Relaxed surfaces of BaSn2S3 (P21/m)

Miller indices refer to the conventional cell with roughly a = 6.1 Å, b = 13.5 Å, c = 11.8 Å, beta = 101.0°. A slab's termination, or an adsorbate's site, needn't be the most stable one. Unless it was free, the lattice is the bulk crystal's, which may come from another functional.

A (10-1) slab (12 Ba, 36 S and 24 Sn atoms), relaxed in r2SCAN+rVV10:
72
Lattice="12.2745 0 0 0 13.5216 0 0 0 25.7878" pbc="T T F"
Ba 5.373 3.38 8.285
Sn 0.795 3.38 8.425
Ba 0.802 7.753 8.388
Ba 0.802 12.529 8.388
Sn 5.044 7.746 8.602
Sn 8.999 8.202 8.571
S 2.829 10.141 8.589
Sn 8.999 12.081 8.571
Sn 5.044 12.536 8.602
S 3.233 1.042 8.718
S 11.282 1.51 8.74
Sn 9.415 3.38 8.748
S 11.282 5.25 8.74
S 3.233 5.719 8.718
S 7.074 0.765 8.759
S 7.074 5.996 8.759
S 7.299 10.141 8.785
S 11.132 10.141 8.911
S 1.251 3.38 10.983
Sn 2.802 10.141 11.034
S 9.121 7.815 11.118
S 9.121 12.468 11.118
Sn 3.184 1.493 11.243
S 4.993 3.38 11.219
Sn 3.184 5.268 11.243
S 5.098 7.868 11.169
S 5.098 12.414 11.169
Sn 7.141 0.624 11.291
S 9.136 3.38 11.25
Sn 7.141 6.137 11.291
S 0.962 8.164 11.346
S 0.962 12.118 11.346
Sn 11.434 10.141 11.45
Ba 11.234 1.141 11.923
Ba 11.234 5.62 11.923
Ba 7.16 10.141 12.031
Ba 7.084 3.38 13.757
Ba 3.009 7.902 13.865
Ba 3.009 12.381 13.865
Sn 2.81 3.38 14.338
S 1.008 1.403 14.441
S 1.008 5.358 14.441
Sn 7.102 7.384 14.497
Sn 11.06 8.253 14.545
S 5.108 10.141 14.538
Sn 11.06 12.029 14.545
Sn 7.102 12.898 14.497
S 9.145 1.107 14.618
S 9.145 5.653 14.618
S 9.251 10.141 14.569
S 5.122 1.054 14.67
S 5.122 5.707 14.67
Sn 11.442 3.38 14.754
S 0.718 10.141 14.804
S 3.112 3.38 16.877
S 6.945 3.38 17.003
S 7.17 7.526 17.029
S 2.961 8.271 17.048
Sn 4.829 10.141 17.04
S 2.961 12.011 17.048
S 7.17 12.757 17.029
S 11.011 7.803 17.07
S 11.011 12.479 17.07
Sn 9.199 0.985 17.186
Sn 5.245 1.441 17.217
S 11.415 3.38 17.199
Sn 5.245 5.32 17.217
Sn 9.199 5.776 17.186
Ba 1.168 0.992 17.4
Ba 1.168 5.769 17.4
Sn 1.175 10.141 17.363
Ba 8.871 10.141 17.503

A (101) slab (18 Ba, 54 S and 36 Sn atoms), relaxed in r2SCAN+rVV10:
108
Lattice="13.5216 0 0 0 14.3475 0 0 0 32.0102" pbc="T T F"
S 1.173 4.181 7.913
S 5.588 4.181 7.913
Sn 3.38 11.536 8.078
Ba 3.38 2.392 9.23
Sn 7.532 3.177 9.229
Sn 12.75 3.177 9.229
S 10.141 10.278 9.342
S 3.38 13.669 9.417
Sn 1.451 6.087 9.496
Sn 5.309 6.087 9.496
S 1.486 10.418 9.521
S 5.275 10.418 9.521
Ba 7.801 8.755 10.577
Ba 12.481 8.755 10.577
S 7.543 5.273 10.833
S 12.739 5.273 10.833
Sn 3.38 9.141 10.755
S 3.38 5.048 10.918
S 0.773 1.983 11.027
S 5.988 1.983 11.027
Sn 10.141 12.116 10.959
S 10.141 2.033 11.309
Ba 1.116 12.904 11.372
Ba 5.645 12.904 11.372
S 10.141 7.85 12.547
S 8.19 11.163 12.514
S 12.092 11.163 12.514
Sn 8.339 0.787 12.602
Sn 11.943 0.787 12.602
Sn 0.711 3.959 12.67
Sn 6.05 3.959 12.67
S 3.38 10.95 12.66
S 1.067 7.948 12.895
S 5.694 7.948 12.895
Ba 10.141 4.703 13.003
Sn 3.38 0.837 13.123
Sn 10.141 9.918 13.869
Ba 3.38 6.088 14.027
S 7.846 2.798 14.127
S 12.437 2.798 14.127
Sn 7.452 6.733 14.348
Sn 12.83 6.733 14.348
S 3.38 2.903 14.436
Sn 1.543 9.956 14.412
Sn 5.217 9.956 14.412
S 10.141 14.172 14.431
S 1.453 13.976 14.459
S 5.308 13.976 14.459
Ba 7.814 12.205 15.584
Ba 12.468 12.205 15.584
S 3.38 8.767 15.775
Sn 3.38 12.699 15.755
S 7.723 8.729 15.905
S 12.559 8.729 15.905
S 0.963 5.619 16.105
S 5.798 5.619 16.105
S 10.141 5.58 16.235
Sn 10.141 1.649 16.255
Ba 1.053 2.142 16.426
Ba 5.707 2.142 16.426
S 3.38 0.176 17.579
S 8.213 0.372 17.551
S 12.069 0.372 17.551
Sn 8.304 4.391 17.598
Sn 11.978 4.391 17.598
S 10.141 11.445 17.574
Sn 0.692 7.614 17.662
Sn 6.069 7.614 17.662
S 1.085 11.55 17.883
S 5.676 11.55 17.883
Ba 10.141 8.26 17.983
Sn 3.38 4.43 18.141
Sn 10.141 13.511 18.887
Ba 3.38 9.644 19.007
S 7.827 6.399 19.116
S 12.455 6.399 19.116
Sn 7.472 10.389 19.34
Sn 12.811 10.389 19.34
S 10.141 3.398 19.35
Sn 1.579 13.56 19.409
Sn 5.182 13.56 19.409
S 1.43 3.185 19.496
S 5.331 3.185 19.496
S 3.38 6.498 19.463
Ba 7.877 1.443 20.638
Ba 12.406 1.443 20.638
S 3.38 12.315 20.702
S 7.534 12.364 20.983
S 12.748 12.364 20.983
Sn 3.38 2.232 21.051
S 10.141 9.299 21.092
S 0.783 9.075 21.177
S 5.978 9.075 21.177
Sn 10.141 5.207 21.256
Ba 1.041 5.593 21.433
Ba 5.72 5.593 21.433
S 8.247 3.93 22.489
S 12.036 3.93 22.489
Sn 8.212 8.261 22.514
Sn 12.07 8.261 22.514
S 10.141 0.679 22.593
S 3.38 4.07 22.669
Sn 0.771 11.17 22.781
Sn 5.989 11.17 22.781
Ba 10.141 11.956 22.781
Sn 10.141 2.811 23.932
S 7.933 10.167 24.098
S 12.349 10.167 24.098

A (011) slab (12 Ba, 36 S and 24 Sn atoms), relaxed in r2SCAN+rVV10 with the first 24 atoms held:
72
Lattice="6.1619 0 0 -2.2391 17.8356 0 0 0 31.6302" pbc="T T F"
Ba -1.917 16.788 13.822
S 0.109 2.117 13.958
Ba 1.562 4.949 13.987
S 1.374 8.22 14.229
S 2.783 13.911 14.182
S 4.687 5.838 14.427
Sn 2.294 10.799 14.411
Sn 4.967 8.453 14.5
S -0.109 11.637 14.659
S 1.242 17.528 14.682
Sn 3.867 2.237 14.824
Sn 0.358 14.179 14.913
Sn 3.565 13.908 16.718
Sn 2.294 8.015 16.806
S 2.681 10.559 16.948
S 4.031 16.45 16.971
Sn 1.195 1.798 17.13
S 1.474 4.413 17.203
Sn 1.628 17.288 17.219
S 4.788 2.031 17.401
S 1.139 14.175 17.448
Ba 4.6 5.302 17.643
S -0.109 8.135 17.672
Ba -0.322 11.299 17.808
S 0.084 8.687 8.192
Sn 4.645 0.324 8.289
Sn -0.493 6.182 8.292
S 5.024 2.756 8.411
Sn 1.224 11.919 8.377
S 1.539 14.516 8.407
S -1.339 12.104 8.752
Ba -1.453 15.309 8.813
S 2.116 0.407 8.855
Ba 2.017 3.563 8.892
Sn 4.09 9.635 8.912
S 3.29 6.464 8.963
S 0.224 5.605 10.914
S 2.791 17.632 10.935
Ba 1.451 8.521 10.995
S 1.534 11.706 10.981
Sn 1.929 14.351 10.965
Sn 5.746 2.377 11.255
Sn 2.545 0.421 11.399
Sn 4.046 6.162 11.618
S 3.326 2.979 11.739
S -0.338 15.016 11.667
S 4.586 8.87 11.759
Ba 4.614 12.124 11.938
Ba -0.691 15.963 19.692
S 1.576 1.381 19.871
S 2.836 7.272 19.891
Sn 2.116 4.089 20.012
S 4.261 13.071 19.963
Sn 3.617 9.83 20.231
Sn 0.416 7.874 20.375
Ba 4.711 1.73 20.635
S 2.388 16.381 20.649
S -0.224 4.646 20.716
S 1.132 10.455 20.695
Sn 1.994 13.736 20.665
Sn 2.072 0.616 22.718
S 2.871 3.787 22.668
Ba 4.145 6.688 22.739
S 4.046 9.844 22.775
Ba -0.786 12.778 22.818
S -0.9 15.983 22.878
S 1.138 7.495 23.219
S 2.383 13.571 23.223
Sn 0.493 4.069 23.339
Sn 1.517 9.927 23.341
Sn 2.699 16.167 23.253
S -0.084 1.564 23.438

A (012) slab (12 Ba, 36 S and 24 Sn atoms), relaxed in r2SCAN+rVV10:
72
Lattice="6.1619 0 0 -2.2391 29.4382 0 0 0 25.9691" pbc="T T F"
Sn 3.698 22.367 7.933
Sn 0.955 2.424 7.988
Sn 2.428 12.212 8.15
S 4.699 2.659 8.424
S 1.575 4.911 8.64
S -0.07 12.675 8.553
S 4.246 24.853 8.648
S 1.23 22.552 8.663
S 2.862 14.801 8.78
Ba 4.737 5.582 9.163
Sn 0.369 14.97 9.433
Ba 4.404 17.997 9.429
Sn 1.897 25.184 9.4
Ba -0.742 27.921 9.541
Sn 2.392 8.556 9.684
S 1.381 18.566 10.031
S -0.114 8.478 10.207
S 4.188 21.075 10.171
S 2.395 27.937 10.32
S 1.494 1.462 10.459
S 2.769 11.012 10.487
Sn 1.681 21.038 10.81
Sn 1.976 4.053 11.021
Ba 4.613 1.617 11.292
Sn 3.491 14.203 11.281
Ba -0.248 11.443 11.434
Ba -0.732 23.704 11.374
S -0.294 4.603 11.896
S 2.783 7.216 11.93
S 1.021 14.341 11.865
S 2.371 24.409 11.853
S 3.979 16.649 12.064
S -0.909 26.726 12.384
Sn 0.287 7.426 12.526
Sn 1.594 17.537 12.455
Sn 2.694 26.913 12.656
Sn -1.01 19.542 13.313
Sn 3.636 9.59 13.444
Sn 0.09 28.918 13.514
S 2.593 19.729 13.585
S 6.105 0.368 13.905
S 1.14 9.801 14.039
S 2.902 2.676 14.104
S 4.216 12.414 14.073
S -0.688 22.046 14.116
Ba 4.17 5.574 14.535
Ba 2.415 22.751 14.595
Sn 0.432 2.814 14.688
Ba -0.69 15.4 14.677
Sn 1.947 12.964 14.948
Sn 0.002 25.417 15.159
S 1.154 6.005 15.482
S 2.429 15.554 15.51
S -0.711 18.518 15.649
S 4.037 8.539 15.762
S 3.657 25.38 15.799
S 0.303 27.889 15.939
Sn 1.53 8.461 16.285
Ba 2.425 18.534 16.428
Sn 3.554 2.047 16.537
Ba 3.442 28.458 16.54
Sn -0.213 21.271 16.569
Ba -0.814 11.435 16.806
S 1.061 2.216 17.189
S 2.347 12.106 17.329
S 3.599 21.601 17.321
S 0.453 23.903 17.306
S 3.993 4.342 17.416
S -0.776 14.357 17.545
Sn 1.494 4.805 17.82
Sn 2.968 14.593 17.981
Sn 4.147 24.088 18.037
